Relaxed structures: P63mc CuI(11-20) on C2/c LuNbO4(010)

1 cell of CuI(11-20) on 2 of LuNbO4(010), with [0001] along [100]; the film is strained by +2.6% and −0.9% in the plane and −0.8% along its normal. The learned potential PET-MAD placed the film on the substrate, for up to three pairs of terminations. DFT then relaxed up to 6 Å on each side of the interface, with the rest of the substrate held and the rest of the film rigid, and the same atoms of each slab alone.

The interface (18 Cu, 18 I, 16 Lu, 16 Nb and 64 O atoms), relaxed in r2SCAN+rVV10:
132
Lattice="-4.6729 5.1506 0 -5.365 -5.1506 0 0 0 53.76" pbc="T T F"
O -5.234 -1.094 7.162
O -7.309 1.109 7.159
O -2.29 1.109 7.159
O -4.888 4.057 7.162
Lu -3.941 -2.572 8.158
Nb -6.276 0.005 8.19
Nb -1.257 0.005 8.19
Lu -3.595 2.579 8.158
O -5.396 -3.905 9.034
O -7.494 -1.245 9.028
O -2.475 -1.245 9.028
O -5.05 1.246 9.034
O -4.931 -1.305 9.835
O -7.613 1.306 9.831
O -2.594 1.306 9.831
O -4.585 3.845 9.835
Nb -8.783 0.002 10.611
Nb -3.764 0.002 10.611
Lu -6.446 -2.574 10.846
Lu -6.1 2.576 10.846
O -5.319 -4.286 11.725
O -7.574 -0.865 11.723
O -2.555 -0.865 11.723
O -4.973 0.864 11.725
O -5.149 -1.707 12.567
O -7.399 1.707 12.567
O -2.38 1.707 12.567
O -4.803 3.443 12.567
Lu -6.274 0 13.477
Lu -1.255 0 13.477
Nb -3.937 -2.575 13.674
Nb -3.591 2.575 13.674
O -5.084 -3.866 14.511
O -7.809 -1.284 14.511
O -2.79 -1.284 14.511
O -4.738 1.284 14.511
O -5.3 -1.284 15.192
O -7.248 1.284 15.192
O -2.229 1.284 15.192
O -4.954 3.867 15.192
Nb -6.447 -2.575 16.029
Nb -6.101 2.575 16.029
Lu -8.783 0 16.226
Lu -3.764 0 16.226
O -5.235 -3.443 17.136
O -7.658 -1.707 17.136
O -2.639 -1.707 17.136
O -4.889 1.707 17.136
O -5.062 -0.868 17.922
O -7.485 0.868 17.922
O -2.466 0.868 17.922
O -4.716 4.283 17.922
Lu -3.937 -2.575 18.832
Lu -3.591 2.575 18.832
Nb -6.274 0 19.029
Nb -1.255 0 19.029
O -5.473 -3.86 19.866
O -7.421 -1.291 19.866
O -2.402 -1.291 19.866
O -5.127 1.291 19.866
O -4.911 -1.291 20.547
O -7.636 1.291 20.547
O -2.617 1.291 20.547
O -4.565 3.86 20.547
Nb -8.783 0 21.384
Nb -3.764 0 21.384
Lu -6.447 -2.575 21.581
Lu -6.101 2.575 21.581
O -5.322 -4.283 22.491
O -7.572 -0.868 22.491
O -2.553 -0.868 22.491
O -4.976 0.868 22.491
O -5.153 -1.706 23.27
O -7.4 1.701 23.271
O -2.375 1.694 23.309
O -4.812 3.449 23.312
Lu -6.276 0 24.183
Lu -1.25 0.001 24.201
Nb -3.94 -2.575 24.379
Nb -3.596 2.567 24.403
O -5.129 -3.854 25.204
O -7.791 -1.292 25.186
O -2.743 -1.293 25.167
O -4.771 1.289 25.214
O -5.198 -1.287 25.892
O -7.335 1.268 25.897
O -2.311 1.299 26.019
O -4.892 3.866 26.022
Nb -6.417 -2.543 26.737
Nb -6.159 2.566 26.738
Lu -8.776 0.004 26.895
Lu -3.782 0 26.896
O -2.654 -1.669 27.752
O -7.305 -1.354 27.754
O -5.331 -3.542 27.857
O -5.195 1.44 27.853
Cu -5.997 -3.739 29.77
Cu -4.964 2.079 29.777
I -9.266 -0.736 30.023
I -3.011 0.425 30.012
I -5.758 -2.26 31.845
I -6.462 1.885 31.844
Cu -3.382 -1.252 31.966
Cu -7.569 -0.445 31.968
Cu -6.102 -3.794 33.927
Cu -4.92 2.162 33.926
I -9.125 -0.65 34.012
I -3.119 0.294 34.012
I -5.823 -2.321 36.059
Cu -3.451 -1.265 36.059
Cu -7.56 -0.395 36.056
I -6.4 1.944 36.057
I -9.083 -0.631 38.149
Cu -4.877 2.181 38.148
Cu -6.133 -3.84 38.151
I -3.14 0.255 38.151
I -5.823 -2.321 40.243
Cu -3.451 -1.265 40.243
Cu -7.56 -0.395 40.239
I -6.4 1.944 40.241
I -9.194 -0.581 42.238
I -3.19 0.362 42.25
Cu -6.2 -3.759 42.534
Cu -4.956 2.256 42.514
I -5.821 -2.019 44.358
I -6.696 1.974 44.354
Cu -3.215 -0.921 44.508
Cu -7.933 -0.607 44.494
Cu -1.281 0.835 45.17
Cu -4.378 2.647 45.245
I -9.417 -0.322 46.505
I -3.434 0.605 46.511

The strained slab of P63mc CuI(11-20) alone (18 Cu and 18 I atoms), relaxed in r2SCAN+rVV10:
36
Lattice="-4.6729 5.1506 0 -5.365 -5.1506 0 0 0 30.24" pbc="T T F"
I -9.372 -0.353 6.748
I -3.401 0.57 6.767
Cu -4.381 2.616 7.995
Cu -1.231 0.804 8.08
Cu -3.163 -0.942 8.776
Cu -7.935 -0.689 8.784
I -5.796 -2.058 8.921
I -6.673 1.941 8.923
Cu -6.18 -3.792 10.752
Cu -4.939 2.216 10.773
I -9.177 -0.615 11.04
I -3.17 0.328 11.033
I -5.806 -2.356 13.04
Cu -3.434 -1.3 13.04
Cu -7.543 -0.43 13.037
I -6.384 1.909 13.039
Cu -6.117 -3.875 15.132
I -9.066 -0.666 15.13
I -3.124 0.219 15.132
Cu -4.861 2.145 15.129
I -5.806 -2.356 17.224
Cu -3.434 -1.3 17.224
Cu -7.543 -0.43 17.22
I -6.384 1.909 17.222
I -9.177 -0.616 19.219
I -3.173 0.327 19.231
Cu -6.184 -3.795 19.515
Cu -4.939 2.221 19.495
I -5.805 -2.054 21.339
I -6.679 1.939 21.335
Cu -3.199 -0.956 21.489
Cu -7.917 -0.642 21.475
Cu -1.264 0.8 22.151
Cu -4.362 2.612 22.226
I -9.4 -0.358 23.486
I -3.418 0.57 23.492
